Relaxed structures from a DFT study of these cases:
- an O vacancy with added H near the interface of nitrided SiO2 on the polar faces of 4H-SiC
- an O vacancy near the interface of nitrided SiO2 on the polar faces of 4H-SiC

They can include metastable forms and reference structures, such as a clean host or a free molecule. Learned potentials proposed many of the starting structures, and made any amorphous part.

A periodic cell (C83H4N13O61Si122, net moment 1 μB), relaxed in r2SCAN:
283
Lattice="11.0972 0 0 -0.4268 11.089 0 -0.4669 -0.38 26.8402" pbc="T T T"
C 7.987 0.703 0.544
C 2.029 2.06 0.713
C 3.288 7.29 0.694
C 0.21 7.949 0.685
C 10.131 2.94 0.796
C 6.342 6.517 0.755
N 5.006 1.379 0.924
C 1.217 5.059 0.865
N 8.376 8.788 0.887
N 5.406 9.568 0.866
N 2.451 10.251 0.941
N 10.545 10.972 0.897
N 7.096 3.609 0.97
N 4.194 4.286 0.972
N 9.252 5.825 1.006
Si 9.73 1.136 1.308
Si 5.029 7.855 1.281
Si 1.995 8.552 1.332
Si 10.047 9.29 1.295
Si 7.105 10.009 1.254
Si 1.578 0.326 1.361
Si 6.682 1.904 1.351
Si 3.759 2.59 1.363
Si 0.766 3.333 1.425
Si 8.778 4.137 1.43
Si 5.843 4.778 1.436
Si 2.946 5.516 1.427
Si 8.05 7.077 1.403
Si 4.14 10.76 1.362
Si -0.157 6.251 1.466
C 1.578 0.38 3.25
C 9.684 1.135 3.213
C 6.71 1.858 3.243
C 4.994 7.775 3.198
C 1.993 8.499 3.229
C 10.126 9.241 3.209
C 7.129 10.031 3.185
C 4.143 10.735 3.249
C 3.713 2.593 3.259
C 0.746 3.335 3.292
C 8.832 4.089 3.298
C 5.857 4.83 3.302
C 2.883 5.566 3.294
C -0.119 6.289 3.317
C 7.981 7.059 3.278
Si 8.838 10.489 3.845
Si 6.277 0.142 3.878
Si 3.287 0.871 3.892
Si 0.3 1.606 3.885
Si 8.407 2.355 3.889
Si 5.427 3.091 3.899
Si 2.454 3.831 3.913
Si 10.548 4.563 3.922
Si 7.558 5.33 3.921
Si 4.584 6.065 3.905
Si 1.592 6.788 3.907
Si 9.691 7.54 3.905
Si 6.7 8.3 3.859
Si 3.711 9.008 3.863
Si 0.722 9.741 3.873
C 6.276 0.14 5.78
C 3.289 0.876 5.787
C 0.3 1.609 5.777
C 8.412 2.353 5.783
C 5.432 3.095 5.788
C 2.447 3.836 5.797
C 10.549 4.571 5.801
C 7.558 5.327 5.802
C 4.58 6.065 5.793
C 1.588 6.793 5.797
C 9.689 7.54 5.792
C 6.695 8.285 5.769
C 3.711 9.006 5.772
C 0.727 9.739 5.772
C 8.836 10.482 5.753
Si 1.58 0.373 6.398
Si 9.689 1.112 6.393
Si 6.707 1.862 6.415
Si 3.727 2.603 6.411
Si 0.735 3.337 6.408
Si 8.833 4.086 6.406
Si 5.852 4.826 6.42
Si 2.876 5.566 6.414
Si -0.127 6.307 6.409
Si 7.979 7.053 6.415
Si 4.994 7.787 6.415
Si 2.008 8.516 6.419
Si 10.117 9.261 6.41
Si 7.128 10.002 6.404
Si 4.141 10.732 6.411
C 1.582 0.37 8.28
C 9.689 1.108 8.274
C 6.706 1.865 8.306
C 3.732 2.607 8.291
C 0.735 3.34 8.29
C 8.827 4.092 8.28
C 5.848 4.825 8.31
C 2.877 5.566 8.294
C -0.132 6.313 8.286
C 7.98 7.05 8.308
C 4.992 7.781 8.308
C 2.005 8.515 8.318
C 10.119 9.266 8.306
C 7.126 9.999 8.301
C 4.138 10.732 8.31
Si -0.119 -0.099 8.938
Si 7.987 0.634 8.936
Si 4.997 1.371 8.941
Si 2.034 2.084 8.89
Si 10.093 2.841 8.87
Si 7.13 3.595 8.937
Si 4.144 4.331 8.948
Si 1.163 5.099 8.891
Si 9.268 5.811 8.929
Si 6.272 6.551 8.943
Si 0.292 8.027 8.95
Si 8.412 8.777 8.938
Si 5.419 9.499 8.944
Si 3.287 7.284 8.955
Si 2.427 10.24 8.952
C 10.085 2.84 10.72
C -0.113 -0.087 10.849
C 7.988 0.639 10.838
C 4.992 1.373 10.838
C 2.044 2.075 10.753
C 7.137 3.6 10.833
C 1.163 5.111 10.754
C 9.272 5.809 10.828
C 6.274 6.549 10.84
C 8.414 8.784 10.832
C 5.411 9.489 10.845
C 4.146 4.335 10.858
C 3.277 7.276 10.864
C 0.278 8.025 10.86
C 2.418 10.235 10.863
Si 0.731 3.339 11.159
Si 8.866 4.073 11.436
Si 7.99 7.052 11.435
Si 1.588 0.402 11.508
Si 9.704 1.153 11.457
Si 6.7 1.877 11.453
Si 3.704 2.607 11.468
Si 5.865 4.826 11.481
Si 2.843 5.546 11.493
Si -0.122 6.284 11.489
Si 4.983 7.756 11.494
Si 1.982 8.503 11.491
Si 10.117 9.287 11.48
Si 7.118 10.003 11.453
Si 4.134 10.732 11.461
C 0.732 3.331 12.884
C 6.68 1.882 13.33
C 8.903 4.065 13.338
C 7.999 7.062 13.302
C 7.108 10.01 13.338
C 4.131 10.718 13.344
C 9.72 1.179 13.372
C 3.689 2.622 13.381
C 5.906 4.833 13.397
C 2.823 5.51 13.434
C -0.128 6.262 13.447
C 4.963 7.725 13.42
C 1.965 8.494 13.378
C 10.109 9.321 13.388
C 1.592 0.425 13.503
Si 6.254 0.157 13.937
Si 0.357 1.845 13.916
Si 2.209 3.744 13.898
Si -0.38 4.392 13.898
Si 7.667 5.334 13.923
Si 3.68 8.994 13.934
Si 3.337 0.897 14.016
Si 8.397 2.377 13.966
Si 5.427 3.128 13.999
Si 9.676 7.592 13.96
Si 6.696 8.262 13.958
Si 8.795 10.561 13.957
Si 4.552 5.961 14.06
Si 1.567 6.743 14.09
Si 0.713 9.754 14.077
C 0.728 3.311 15.206
H 8.392 2.408 15.446
H 6.716 8.279 15.446
O 7.961 5.449 15.542
O 3.648 0.999 15.639
O 3.484 8.957 15.56
O 8.556 10.71 15.588
N 6.253 0.319 15.677
O 4.556 5.658 15.7
N 9.504 7.781 15.675
N 5.429 3.087 15.763
N 0.73 9.443 15.83
N 1.636 6.812 15.873
Si 5.089 1.449 16.303
H 0.715 3.29 16.295
Si 2.131 8.457 16.306
Si 8.991 6.325 16.436
Si 7.19 10.771 16.529
Si 5.036 4.481 16.737
O 10.363 5.453 16.712
Si -0.629 8.786 16.707
Si 0.615 6.27 17.186
O 7.809 0.751 17.75
O 6.133 5.178 17.72
O 0.03 7.699 17.733
O 3.938 3.911 17.829
O 8.231 6.775 17.761
O 2.59 8.456 17.835
O 9.731 9.687 17.843
O 4.923 1.494 17.919
Si 6.888 6.347 18.538
O 1.166 5.667 18.611
O 5.98 7.677 18.728
O 0.327 0.623 18.799
Si 4.019 2.575 18.758
O 2.535 1.987 18.984
Si 10.02 10.482 19.221
Si 7.618 0.392 19.317
Si 2.482 8.853 19.383
O 2.119 10.428 19.437
O 6.039 10.331 19.463
Si 1.742 0.737 19.584
O 9.038 -0.169 19.812
Si 5.546 8.809 19.806
O 7.449 5.789 19.938
Si 0.689 6.378 20.032
O 3.954 8.735 20.023
O 7.423 1.779 20.117
O 10.149 6.223 20.125
O 1.433 7.839 20.103
O 4.65 2.807 20.219
O -0.375 9.806 20.557
Si 8.815 5.531 20.769
O 8.948 3.906 20.91
O 1.389 0.877 21.175
O 6.217 8.383 21.208
Si 7.927 2.721 21.352
O 1.2 5.646 21.39
Si 5.138 2.619 21.745
Si 0.203 10.671 21.829
O 6.555 3.391 21.919
O 5.452 1.077 22.156
O 8.57 6.182 22.219
O 7.595 10.398 22.152
O 8.645 1.816 22.492
Si 6.603 9.189 22.539
O 3.986 3.118 22.748
O 10.518 0.022 22.782
O 1.266 9.908 22.788
Si 8.961 0.309 22.996
Si 1.296 5.778 22.994
O 5.309 9.816 23.269
O 2.345 6.922 23.441
Si 5.28 0.247 23.536
O 1.834 4.371 23.55
Si 7.731 6.617 23.508
O 7.338 8.173 23.515
O 6.4 5.706 23.663
O -0.099 6.122 23.727
O 3.715 0.235 23.855
Si 3.188 3.659 24.036
Si 2.039 10.36 24.148
O 8.602 0 24.563
O 4.59 7.316 24.687
O 6.131 0.882 24.783
O 4.204 4.677 24.777
Si 5.298 5.861 24.826
O 8.638 6.512 24.82
Si 2.994 7.525 24.785
O 2.581 9.063 24.92
O 1.509 0.128 25.121
O 2.652 2.531 25.066
Si 10.134 6.043 25.094
O -0.052 2.15 25.204
O 8.275 2.363 25.342
Si 7.596 0.866 25.511
O 9.996 4.461 25.46
Si 1.427 1.649 25.677
Si 9.739 2.905 25.818
O 2.529 6.706 26.116
O -0.283 7.143 26.115
O 6.131 5.865 26.205
H 0.796 4.685 26.615

A periodic cell (C83H4N13O61Si122, charge -1), relaxed in r2SCAN:
283
Lattice="11.0972 0 0 -0.4268 11.089 0 -0.4669 -0.38 26.8402" pbc="T T T"
C 7.99 0.703 0.541
C 2.032 2.059 0.711
C 3.29 7.288 0.69
C 0.211 7.946 0.681
C 10.135 2.938 0.794
C 6.343 6.513 0.752
N 5.008 1.376 0.921
C 1.22 5.057 0.861
N 8.378 8.785 0.883
N 5.409 9.565 0.863
N 2.453 10.248 0.938
N 10.547 10.969 0.893
N 7.098 3.606 0.968
N 4.197 4.283 0.969
N 9.253 5.822 1.002
Si 9.732 1.134 1.306
Si 6.685 1.901 1.349
Si 5.03 7.852 1.278
Si 1.997 8.549 1.33
Si 10.049 9.287 1.292
Si 7.107 10.007 1.251
Si 1.581 0.324 1.357
Si 3.761 2.587 1.361
Si 0.768 3.331 1.423
Si 8.78 4.133 1.428
Si 5.846 4.775 1.434
Si 2.948 5.514 1.424
Si 8.052 7.074 1.4
Si 4.142 10.756 1.36
Si -0.155 6.248 1.462
C 1.581 0.377 3.245
C 9.687 1.132 3.209
C 6.713 1.855 3.239
C 4.996 7.771 3.193
C 1.995 8.495 3.225
C 10.128 9.237 3.205
C 7.132 10.027 3.18
C 4.145 10.732 3.245
C 3.716 2.59 3.256
C 0.749 3.332 3.289
C 8.834 4.086 3.294
C 5.859 4.826 3.299
C 2.886 5.562 3.29
C -0.116 6.286 3.312
C 7.983 7.055 3.273
Si 8.84 10.485 3.844
Si 6.279 0.138 3.877
Si 3.29 0.868 3.89
Si 0.302 1.603 3.883
Si 8.41 2.351 3.888
Si 5.429 3.087 3.898
Si 2.457 3.827 3.912
Si 10.55 4.559 3.92
Si 7.56 5.326 3.92
Si 4.586 6.061 3.903
Si 1.594 6.785 3.905
Si 9.693 7.537 3.903
Si 6.702 8.296 3.857
Si 3.713 9.004 3.862
Si 0.724 9.737 3.871
C 8.838 10.478 5.748
C 6.278 0.136 5.776
C 3.292 0.871 5.783
C 0.302 1.605 5.773
C 8.414 2.348 5.778
C 5.434 3.091 5.784
C 2.45 3.832 5.792
C 10.551 4.567 5.796
C 7.56 5.322 5.797
C 4.583 6.061 5.788
C 1.59 6.789 5.792
C 9.691 7.536 5.787
C 6.697 8.281 5.763
C 3.713 9.002 5.767
C 0.729 9.735 5.767
Si 1.582 0.369 6.398
Si 9.691 1.107 6.394
Si 6.709 1.857 6.416
Si 3.73 2.598 6.411
Si 0.738 3.333 6.408
Si 8.835 4.081 6.406
Si 5.854 4.821 6.42
Si 2.878 5.561 6.414
Si -0.125 6.302 6.408
Si 7.981 7.048 6.415
Si 4.997 7.782 6.415
Si 2.01 8.511 6.419
Si 10.119 9.257 6.41
Si 7.13 9.997 6.405
Si 4.143 10.727 6.412
C 1.584 0.365 8.275
C 9.691 1.103 8.269
C 6.708 1.86 8.302
C 3.735 2.602 8.286
C 0.738 3.334 8.284
C 8.829 4.086 8.274
C 5.85 4.819 8.304
C 2.879 5.56 8.289
C -0.13 6.308 8.279
C 7.983 7.044 8.303
C 4.994 7.776 8.303
C 2.007 8.511 8.312
C 10.121 9.261 8.3
C 7.128 9.994 8.295
C 4.141 10.726 8.305
Si -0.117 -0.104 8.942
Si 7.989 0.628 8.94
Si 5 1.366 8.943
Si 2.037 2.078 8.891
Si 10.095 2.835 8.871
Si 7.133 3.59 8.938
Si 4.146 4.326 8.949
Si 1.165 5.093 8.891
Si 9.27 5.804 8.928
Si 6.274 6.545 8.943
Si 8.414 8.772 8.94
Si 5.421 9.494 8.947
Si 3.289 7.278 8.954
Si 0.293 8.022 8.95
Si 2.43 10.235 8.954
C 2.047 2.068 10.748
C 10.087 2.832 10.716
C 1.165 5.104 10.749
C -0.112 -0.092 10.846
C 7.99 0.632 10.833
C 4.996 1.367 10.834
C 7.14 3.594 10.827
C 9.275 5.801 10.82
C 6.276 6.543 10.833
C 8.415 8.779 10.826
C 5.413 9.483 10.841
C 4.148 4.328 10.853
C 3.278 7.27 10.855
C 0.28 8.018 10.852
C 2.42 10.23 10.857
Si 0.732 3.331 11.159
Si 8.868 4.066 11.439
Si 7.994 7.046 11.432
Si 1.59 0.395 11.512
Si 9.703 1.146 11.466
Si 6.705 1.869 11.461
Si 3.708 2.601 11.471
Si 5.868 4.819 11.482
Si 2.845 5.54 11.492
Si -0.121 6.278 11.488
Si 4.985 7.75 11.494
Si 1.984 8.497 11.488
Si 10.116 9.282 11.485
Si 7.121 9.998 11.465
Si 4.137 10.726 11.467
C 0.733 3.322 12.882
C 6.685 1.874 13.326
C 8.904 4.056 13.336
C 8.005 7.051 13.288
C 7.111 10.002 13.335
C 4.133 10.712 13.338
C 9.72 1.171 13.371
C 3.692 2.615 13.376
C 5.908 4.826 13.391
C 2.824 5.502 13.427
C -0.126 6.255 13.439
C 4.963 7.716 13.408
C 1.967 8.487 13.369
C 10.111 9.314 13.38
C 1.595 0.42 13.498
Si 0.353 1.834 13.915
Si 2.212 3.734 13.895
Si -0.38 4.385 13.895
Si 7.67 5.329 13.918
Si 3.685 8.99 13.928
Si 6.263 0.147 13.972
Si 3.344 0.889 14.023
Si 8.398 2.362 13.977
Si 5.435 3.116 14.004
Si 9.675 7.589 13.956
Si 6.701 8.254 13.957
Si 8.79 10.554 14.002
Si 4.555 5.956 14.054
Si 1.567 6.736 14.081
Si 0.711 9.746 14.069
C 0.73 3.306 15.201
H 6.722 8.268 15.442
H 8.395 2.404 15.454
O 7.954 5.45 15.537
O 3.644 1.008 15.639
O 3.479 8.94 15.551
O 8.574 10.679 15.605
N 6.252 0.292 15.676
O 4.554 5.653 15.691
N 9.504 7.776 15.669
N 5.432 3.083 15.761
N 0.732 9.434 15.817
N 1.63 6.801 15.862
Si 5.123 1.416 16.291
H 0.718 3.285 16.29
Si 2.126 8.447 16.296
Si 8.978 6.33 16.435
Si 7.135 10.496 16.641
Si 5.038 4.475 16.729
O 10.35 5.447 16.706
Si 10.457 8.803 16.697
Si 0.6 6.269 17.171
O 7.761 0.745 17.708
O 6.125 5.185 17.715
O 0.019 7.695 17.715
O 3.937 3.915 17.824
O 8.222 6.771 17.763
O 2.585 8.436 17.826
O 4.912 1.489 17.91
O 9.803 9.716 17.86
Si 6.871 6.359 18.536
O 1.155 5.671 18.601
Si 4.019 2.571 18.738
O 5.944 7.663 18.763
O 0.286 0.696 18.86
O 2.529 2 18.982
Si 10 10.52 19.234
Si 7.593 0.4 19.258
Si 2.465 8.863 19.364
O 2.072 10.432 19.387
O 5.996 10.372 19.546
Si 1.732 0.756 19.586
O 9.002 -0.175 19.806
Si 5.528 8.834 19.805
O 7.441 5.788 19.936
Si 0.678 6.391 20.014
O 3.928 8.761 20.024
O 7.419 1.786 20.097
O 10.141 6.227 20.122
O 1.413 7.853 20.094
O 4.641 2.803 20.21
O -0.39 9.841 20.575
Si 8.807 5.528 20.756
O 8.951 3.905 20.906
O 1.439 0.876 21.195
O 6.185 8.382 21.218
Si 7.923 2.714 21.325
O 1.197 5.661 21.378
Si 5.142 2.62 21.727
Si 0.211 10.691 21.837
O 6.556 3.394 21.906
O 5.454 1.081 22.159
O 8.569 6.172 22.215
O 7.629 10.37 22.165
O 8.629 1.815 22.483
Si 6.606 9.186 22.534
O 3.993 3.12 22.742
O 10.537 0.066 22.798
O 1.259 9.905 22.802
Si 8.969 0.315 22.989
Si 1.297 5.783 22.979
O 5.33 9.828 23.289
O 2.349 6.921 23.438
Si 5.286 0.255 23.537
O 1.835 4.373 23.532
Si 7.727 6.608 23.499
O 7.324 8.158 23.516
O 6.4 5.692 23.664
O -0.093 6.125 23.723
O 3.721 0.233 23.861
Si 3.188 3.659 24.021
Si 2.044 10.358 24.15
O 8.607 0.014 24.562
O 4.593 7.312 24.69
O 6.129 0.897 24.789
O 4.196 4.677 24.776
Si 5.298 5.854 24.822
O 8.638 6.504 24.813
Si 2.996 7.523 24.782
O 2.586 9.06 24.924
O 1.518 0.126 25.13
O 2.648 2.535 25.057
Si 10.135 6.043 25.086
O -0.05 2.147 25.205
O 8.275 2.374 25.345
Si 7.598 0.874 25.505
O 10.006 4.461 25.459
Si 1.431 1.649 25.674
Si 9.742 2.906 25.816
O 2.528 6.704 26.113
O -0.284 7.143 26.11
O 6.13 5.855 26.203
H 0.799 4.682 26.612

A periodic cell (C83H4N13O61Si122, charge -1), relaxed in r2SCAN:
283
Lattice="11.0972 0 0 -0.4268 11.089 0 -0.4669 -0.38 26.8402" pbc="T T T"
C 7.987 0.704 0.548
C 2.028 2.061 0.714
C 3.288 7.289 0.694
C 0.211 7.949 0.685
C 10.131 2.94 0.797
C 6.341 6.517 0.755
N 5.006 1.38 0.92
C 1.217 5.06 0.862
N 8.376 8.788 0.884
N 5.407 9.568 0.863
N 2.451 10.252 0.939
N 10.545 10.972 0.896
N 7.096 3.61 0.967
N 4.194 4.287 0.969
N 9.253 5.826 1
Si 9.731 1.136 1.313
Si 5.028 7.855 1.284
Si 1.996 8.553 1.334
Si 10.048 9.29 1.298
Si 7.105 10.008 1.259
Si 1.578 0.325 1.365
Si 6.681 1.905 1.355
Si 3.76 2.59 1.365
Si 0.766 3.334 1.429
Si 8.778 4.138 1.433
Si 5.843 4.779 1.438
Si 2.945 5.517 1.429
Si 8.051 7.078 1.404
Si 4.14 10.76 1.365
Si -0.156 6.252 1.468
C 1.58 0.38 3.249
C 9.685 1.136 3.212
C 6.711 1.859 3.24
C 4.994 7.776 3.194
C 1.994 8.499 3.227
C 10.128 9.241 3.208
C 7.13 10.031 3.183
C 4.143 10.736 3.247
C 3.714 2.593 3.256
C 0.748 3.336 3.29
C 8.833 4.09 3.295
C 5.857 4.831 3.299
C 2.883 5.567 3.291
C -0.118 6.29 3.314
C 7.982 7.059 3.274
Si 8.839 10.489 3.849
Si 6.278 0.143 3.881
Si 3.289 0.872 3.896
Si 0.302 1.607 3.888
Si 8.409 2.355 3.892
Si 5.428 3.092 3.901
Si 2.457 3.832 3.914
Si 10.549 4.564 3.925
Si 7.559 5.331 3.923
Si 4.584 6.066 3.906
Si 1.592 6.789 3.911
Si 9.692 7.541 3.909
Si 6.701 8.298 3.86
Si 3.712 9.009 3.867
Si 0.723 9.741 3.878
C 8.838 10.482 5.749
C 6.277 0.14 5.776
C 3.292 0.877 5.785
C 0.303 1.61 5.774
C 8.414 2.354 5.779
C 5.434 3.097 5.784
C 2.453 3.839 5.79
C 10.551 4.573 5.797
C 7.559 5.327 5.798
C 4.58 6.069 5.787
C 1.589 6.795 5.796
C 9.69 7.541 5.791
C 6.696 8.282 5.761
C 3.712 9.008 5.77
C 0.728 9.74 5.772
Si 1.582 0.375 6.406
Si 9.692 1.113 6.398
Si 6.709 1.863 6.419
Si 3.73 2.604 6.415
Si 0.742 3.34 6.406
Si 8.836 4.087 6.41
Si 5.852 4.83 6.418
Si 2.877 5.567 6.418
Si -0.127 6.307 6.416
Si 7.98 7.052 6.421
Si 4.996 7.787 6.418
Si 2.009 8.517 6.426
Si 10.118 9.263 6.417
Si 7.13 9.997 6.402
Si 4.143 10.733 6.416
C 1.585 0.372 8.282
C 9.692 1.11 8.268
C 6.708 1.866 8.299
C 3.735 2.61 8.288
C 0.745 3.344 8.274
C 8.831 4.093 8.274
C 5.846 4.831 8.296
C 2.879 5.569 8.293
C -0.131 6.314 8.288
C 7.982 7.048 8.307
C 4.994 7.783 8.306
C 2.007 8.518 8.32
C 10.12 9.267 8.306
C 7.128 9.991 8.284
C 4.141 10.732 8.307
Si 7.988 0.624 8.929
Si 5.001 1.372 8.948
Si 2.036 2.088 8.895
Si 10.106 2.845 8.866
Si 7.128 3.603 8.932
Si 4.148 4.333 8.95
Si 1.164 5.097 8.896
Si 9.269 5.807 8.946
Si 6.274 6.551 8.946
Si 8.414 8.775 8.943
Si 5.424 9.501 8.947
Si -0.119 -0.095 8.957
Si 3.289 7.286 8.959
Si 0.291 8.029 8.958
Si 2.431 10.244 8.961
C 10.123 2.853 10.696
C 7.979 0.604 10.799
C 5.005 1.376 10.829
C 2.052 2.079 10.756
C 7.116 3.628 10.802
C 1.168 5.112 10.759
C 9.269 5.794 10.833
C 6.276 6.556 10.841
C 8.417 8.779 10.837
C 5.415 9.489 10.848
C -0.123 -0.073 10.851
C 4.146 4.338 10.857
C 3.281 7.279 10.864
C 0.28 8.027 10.863
C 2.425 10.239 10.87
Si 0.738 3.34 11.172
Si 8.002 7.042 11.44
Si 1.579 0.407 11.507
Si 9.644 1.218 11.484
Si 6.763 1.895 11.451
Si 3.719 2.602 11.465
Si 8.854 3.998 11.469
Si 5.867 4.83 11.475
Si 2.845 5.549 11.493
Si -0.13 6.277 11.488
Si 4.989 7.761 11.495
Si 1.984 8.507 11.491
Si 10.119 9.303 11.479
Si 7.125 10.003 11.452
Si 4.149 10.744 11.464
C 0.734 3.332 12.903
C 6.619 1.876 13.328
Si 8.416 2.368 13.332
C 8.003 7.069 13.313
C 7.124 10.026 13.348
C 9.793 1.141 13.424
C 3.692 2.625 13.381
C 8.937 4.13 13.409
C 5.911 4.838 13.399
C 2.833 5.515 13.433
C -0.115 6.267 13.444
C 4.975 7.732 13.421
C 1.974 8.497 13.381
C 10.121 9.314 13.396
C 4.147 10.714 13.361
C 1.611 0.425 13.502
Si 0.378 1.841 13.947
Si 2.222 3.747 13.901
Si -0.365 4.403 13.926
Si 7.666 5.346 13.949
Si 3.689 8.992 13.933
Si 6.261 0.169 13.957
Si 3.349 0.897 14.008
Si 5.424 3.134 14.001
Si 9.686 7.588 13.959
Si 6.708 8.279 13.973
Si 8.823 10.556 13.976
Si 4.56 5.971 14.057
Si 1.573 6.744 14.078
Si 0.723 9.759 14.076
C 0.772 3.328 15.226
H 6.713 8.273 15.456
O 3.655 0.981 15.641
O 7.901 5.484 15.581
O 3.491 8.944 15.563
O 8.551 10.714 15.617
N 6.321 0.421 15.705
O 4.554 5.689 15.709
N 9.506 7.785 15.681
N 5.406 3.117 15.774
N 0.74 9.44 15.836
H 8.427 2.069 15.855
N 1.627 6.803 15.87
Si 7.935 0.727 16.241
Si 5.075 1.475 16.296
H 0.78 3.313 16.317
Si 2.135 8.443 16.299
Si 8.966 6.342 16.445
Si 5.013 4.505 16.74
O 10.333 5.457 16.727
Si -0.619 8.785 16.707
Si 0.6 6.262 17.176
O 6.111 5.179 17.744
O 0.031 7.692 17.739
O 7.88 0.76 17.832
O 3.913 3.932 17.841
O 8.216 6.797 17.781
O 2.599 8.428 17.833
O 4.911 1.517 17.919
O 9.762 9.69 17.852
Si 6.872 6.351 18.544
O 1.151 5.653 18.606
O 5.948 7.671 18.741
Si 4 2.587 18.754
O 0.271 0.652 18.86
O 2.517 1.986 18.989
Si 10.008 10.46 19.242
Si 7.614 0.342 19.346
Si 2.458 8.847 19.368
O 6.005 10.321 19.444
O 2.073 10.419 19.394
Si 1.72 0.738 19.588
Si 5.513 8.808 19.807
O 9.007 -0.275 19.85
O 7.434 5.793 19.949
Si 0.676 6.369 20.02
O 3.921 8.749 20.039
O 10.136 6.206 20.126
O 1.418 7.83 20.099
O 7.422 1.719 20.172
O 4.634 2.803 20.222
O -0.364 9.793 20.574
Si 8.801 5.517 20.767
O 8.926 3.89 20.905
O 1.414 0.859 21.193
O 6.194 8.397 21.211
Si 7.92 2.699 21.37
O 1.189 5.644 21.386
Si 5.124 2.604 21.743
Si 0.21 10.66 21.841
O 6.545 3.369 21.929
O 5.428 1.06 22.159
O 8.568 6.16 22.224
O 7.57 10.41 22.187
O 8.655 1.82 22.522
Si 6.587 9.188 22.548
O 3.975 3.109 22.749
O 10.516 0.013 22.785
O 1.266 9.897 22.808
Si 8.963 0.307 23.018
Si 1.288 5.779 22.989
O 5.293 9.803 23.288
O 2.337 6.922 23.439
Si 5.273 0.239 23.547
O 1.829 4.372 23.545
Si 7.727 6.607 23.508
O 7.332 8.162 23.505
O 6.397 5.696 23.664
O -0.104 6.122 23.726
O 3.712 0.232 23.884
Si 3.179 3.655 24.034
Si 2.035 10.354 24.166
O 8.617 -0.001 24.587
O 4.585 7.308 24.673
O 6.14 0.878 24.779
O 4.199 4.671 24.773
Si 5.293 5.855 24.825
O 8.635 6.512 24.82
Si 2.99 7.518 24.785
O 2.578 9.054 24.933
O 1.5 0.124 25.13
O 2.641 2.529 25.063
Si 10.131 6.042 25.096
O -0.057 2.147 25.204
O 8.271 2.364 25.346
Si 7.599 0.865 25.523
O 9.994 4.459 25.455
Si 1.42 1.647 25.684
Si 9.736 2.904 25.822
O 2.533 6.695 26.114
O -0.283 7.144 26.112
O 6.125 5.866 26.202
H 0.797 4.685 26.612
